Relaxed crystal structures

RbK2Bi (P63/mmc), relaxed in r2SCAN+rVV10:
{"group": "P6_3/mmc", "cell": {"a": 6.322, "c": 10.786}, "sites": [["K", "4f", "1/3", "2/3", 0.5815], ["Rb", "2b", 0, 0, 0.25], ["Bi", "2c", "1/3", "2/3", 0.25]]}

K3Sb (P63/mmc), relaxed in r2SCAN+rVV10:
{"group": "P6_3/mmc", "cell": {"a": 6.028, "c": 10.675}, "sites": [["K", "4f", "1/3", "2/3", 0.5832], ["K", "2b", 0, 0, 0.25], ["Sb", "2c", "1/3", "2/3", 0.25]]}

Cs2KBi (P63/mmc), relaxed in r2SCAN:
{"group": "P6_3/mmc", "cell": {"a": 6.358, "c": 12.23}, "sites": [["Cs", "4f", "1/3", "2/3", 0.5847], ["K", "2b", 0, 0, 0.25], ["Bi", "2c", "1/3", "2/3", 0.25]]}

K2BaPb (P63/mmc), relaxed in r2SCAN+rVV10:
{"group": "P6_3/mmc", "cell": {"a": 6.187, "c": 11.383}, "sites": [["K", "4f", "1/3", "2/3", 0.5731], ["Ba", "2b", 0, 0, 0.25], ["Pb", "2c", "1/3", "2/3", 0.25]]}
